Relaxed surfaces of HgS2 (Pa-3)

Miller indices refer to the conventional cell with roughly a = 6.4 Å. A slab's termination, or an adsorbate's site, needn't be the most stable one. Unless it was free, the lattice is the bulk crystal's, which may come from another functional.

A (201) slab (32 Hg and 64 S atoms), relaxed in r2SCAN with the first 36 atoms held:
96
Lattice="12.8963 0 0 0 14.4186 0 0 0 25.6748" pbc="T T F"
Hg 3.224 0 10.752
Hg 9.672 0 10.752
Hg 0 7.209 10.752
Hg 6.448 7.209 10.752
S 5.854 13.621 11.017
S 12.302 13.621 11.017
S 0.595 9.827 11.396
S 7.043 9.827 11.396
S 3.819 7.475 11.549
S 10.267 7.475 11.549
S 2.629 3.682 11.927
S 9.078 3.682 11.927
Hg 0 2.884 12.193
Hg 6.448 2.884 12.193
Hg 3.224 10.093 12.193
Hg 9.672 10.093 12.193
S 3.819 2.086 12.459
S 10.267 2.086 12.459
S 2.629 12.711 12.837
S 9.078 12.711 12.837
S 5.854 10.359 12.991
S 12.302 10.359 12.991
S 0.595 6.565 13.369
S 7.043 6.565 13.369
Hg 3.224 5.767 13.635
Hg 9.672 5.767 13.635
Hg 0 12.977 13.635
Hg 6.448 12.977 13.635
S 5.854 4.97 13.901
S 12.302 4.97 13.901
S 0.595 1.176 14.279
S 7.043 1.176 14.279
S 3.819 13.243 14.433
S 10.267 13.243 14.433
S 2.629 9.449 14.811
S 9.078 9.449 14.811
S 2.537 1.41 6.667
S 0.936 0.192 6.929
S 6.14 13.833 6.912
S 0.442 9.452 7.268
S 7.478 9.467 7.68
Hg 6.659 1.491 7.948
Hg 12.074 1.525 7.866
S 12.105 7.93 7.933
Hg 9.84 8.876 8.144
Hg 7.006 11.943 8.06
S 6.815 3.929 8.299
S 6.197 7.996 8.272
S 3.628 1.627 8.369
S 9.869 2.17 8.409
S 0.739 4.214 8.432
Hg 2.503 9.02 8.579
S 9.575 12.712 8.811
S 2.592 12.455 8.92
Hg 0.225 11.609 9.181
Hg 3.117 3.995 9.29
Hg 9.829 4.392 9.331
S 3.836 10.902 9.525
S 10.632 11.133 9.576
S 5.625 4.431 9.884
S 9.179 6.749 9.941
S 2.715 6.905 9.914
S 12.562 4.705 10.092
S 0.567 0.826 10.585
S 7.057 0.807 10.672
Hg 6.468 8.669 15.041
Hg 12.727 8.493 15.089
Hg 3.12 1.301 15.347
S 10.07 7.728 15.348
S 3.8 7.837 15.316
Hg 9.587 1.057 15.407
S 2.74 3.863 15.517
S 12.312 1.817 15.836
S 5.898 1.694 15.932
S 9.301 3.823 15.932
S 0.523 12.029 16.046
Hg 3.414 11.325 16.368
S 12.032 10.628 16.483
S 7.295 11.946 16.463
Hg 7.481 5.207 16.592
S 6.009 10.413 16.961
S 3.89 4.427 17.144
Hg 5.98 13.931 17.105
Hg 12.726 14.194 17.348
Hg 11.831 5.704 17.504
Hg 2.345 6.162 17.517
S 6.214 6.904 17.57
S 10.364 3.878 17.71
S 0.432 7.515 17.671
S 2.446 0.342 17.782
S 9.009 0.627 17.886
S 3.661 13.139 18.176
Hg 8.004 8.245 18.327
Hg 9.924 11.487 18.386
S 10.484 13.844 18.644
S 9.808 9.309 19.298

A (511) slab (36 Hg and 72 S atoms), relaxed in r2SCAN with the first 44 atoms held:
108
Lattice="9.1191 0 0 4.5595 23.6921 0 0 0 25.212" pbc="T T F"
S 2.28 0.532 10.696
S 9.119 7.667 10.793
S 9.96 11.569 10.925
S 10.558 23.415 10.925
S 3.719 6.858 11.022
Hg 2.28 9.214 10.973
Hg 6.839 9.214 10.973
S 7.68 18.704 11.022
Hg 4.56 21.06 10.973
Hg 9.119 21.06 10.973
S 4.56 10.76 11.154
S 11.399 17.895 11.251
S 11.399 19.837 11.937
S 4.56 3.28 12.034
Hg 2.28 4.826 12.214
Hg 6.839 4.826 12.214
S 5.401 7.182 12.166
Hg 4.56 16.672 12.214
Hg 9.119 16.672 12.214
S 5.998 19.028 12.166
S 8.278 2.471 12.263
S 3.121 14.317 12.263
S 9.119 6.373 12.395
S 6.839 13.507 12.492
S 6.839 15.45 13.178
S 4.56 22.585 13.275
S 0.841 2.794 13.407
S 10.558 14.64 13.407
Hg 2.28 0.439 13.455
Hg 6.839 0.439 13.455
S 7.68 9.929 13.504
Hg 4.56 12.285 13.455
Hg 9.119 12.285 13.455
S 8.278 21.775 13.504
S 4.56 1.985 13.636
S 2.28 9.12 13.733
S 2.28 11.062 14.419
S 9.119 18.197 14.516
S 5.998 10.253 14.648
S 9.96 22.099 14.648
Hg 4.56 7.897 14.696
Hg 9.119 7.897 14.696
Hg 6.839 19.743 14.696
Hg 11.399 19.743 14.696
S 7.581 9.523 6.127
S 0.491 0.242 6.712
S 12.734 20.493 6.715
Hg 9.443 10.831 6.873
S 11.357 12.297 6.895
Hg 2.793 0.211 7.039
S 5.141 0.443 7.126
Hg 4.187 10.839 7.197
Hg 11.075 22.162 7.239
S 2.561 7.018 7.571
S 6.125 9.424 7.561
S 7.611 19.9 7.562
S 9.102 16.192 8.039
Hg 8.711 1.957 8.073
S 2.37 8.938 8.285
S 3.776 15.511 8.267
S 6.624 3.193 8.406
S 3.163 3.403 8.392
Hg 11.06 17.677 8.376
S 3.765 19.371 8.401
Hg 6.551 17.91 8.525
S 9.389 20.016 8.511
Hg 4.585 5.892 8.581
Hg 9.868 5.891 9.089
S 6.862 5.093 9.212
Hg 11.351 13.493 9.299
S 1.443 3.54 9.525
S 5.384 15.918 9.471
Hg 4.654 1.588 9.65
S 8.345 11.098 9.726
S 4.648 12.219 9.704
S 9.174 14.985 9.709
Hg 6.979 13.48 9.818
S 12.238 23.057 9.818
S 6.833 22.306 10.036
S 4.58 21.227 14.771
S 3.078 5.482 14.905
S 3.906 17.174 14.942
S 6.826 4.721 15.061
S 6.909 6.672 15.641
Hg 4.094 3.356 15.92
Hg 8.921 3.644 15.852
Hg 11.682 15.364 15.949
S 1.447 6 16.02
S 8.76 13.411 16.009
Hg 7.173 15.511 16.019
S 1.612 0.532 16.069
S 7.197 1.094 16.109
S 5.321 13.74 16.061
S 5.535 17.593 16.094
S 9.14 17.117 16.236
S 1.687 2.384 16.923
Hg 8.606 23.075 16.927
S 5.461 1.464 17.112
S 4.27 8.827 17.072
S 10.45 13.61 17.088
Hg 2.001 9.275 17.184
Hg 7.264 10.99 17.247
S 11.521 19.604 17.24
S 8.755 9.127 17.278
S 7.581 20.894 17.347
S 5.503 12.587 17.708
Hg 5.288 21.382 17.718
S 12.024 21.411 17.962

A (210) slab (16 Hg and 32 S atoms), relaxed in r2SCAN with the first 18 atoms held:
48
Lattice="6.4482 0 0 0 14.4186 0 0 0 25.2967" pbc="T T F"
S 0.595 5.123 10.486
S 2.629 12.333 10.486
S 2.629 1.708 10.864
S 0.595 8.917 10.864
Hg 0 1.442 11.662
Hg 3.224 8.651 11.662
S 3.819 1.176 12.459
S 5.854 8.385 12.459
S 3.819 4.97 12.837
S 5.854 12.179 12.837
Hg 0 5.767 13.103
Hg 3.224 12.977 13.103
S 2.629 6.565 13.369
S 0.595 13.775 13.369
S 0.595 3.15 13.747
S 2.629 10.359 13.747
Hg 3.224 2.884 14.545
Hg 0 10.093 14.545
S 4.034 1.7 7.112
S 5.638 8.91 7.112
S 2.747 3.296 7.36
S 0.477 10.505 7.36
Hg 0.488 2.261 7.927
S 2.608 6.963 7.872
Hg 2.736 9.471 7.927
S 0.616 14.173 7.872
Hg 6.389 7.167 8.838
Hg 3.283 14.377 8.838
S 3.736 6.638 9.579
S 5.937 13.847 9.579
S 5.88 3.497 9.935
Hg 3.144 4.126 9.9
S 3.792 10.707 9.935
Hg 0.08 11.335 9.9
S 5.963 2.589 15.409
S 3.709 9.798 15.409
S 5.682 6.778 15.588
S 3.99 13.987 15.588
Hg 0.428 0.053 16.034
Hg 2.796 7.262 16.034
S 2.853 1.092 16.387
S 0.371 8.301 16.387
S 2.515 4.863 16.857
S 0.709 12.072 16.857
Hg 5.951 4.668 17.112
Hg 3.721 11.877 17.112
S 3.825 4.515 18.404
S 5.847 11.724 18.404
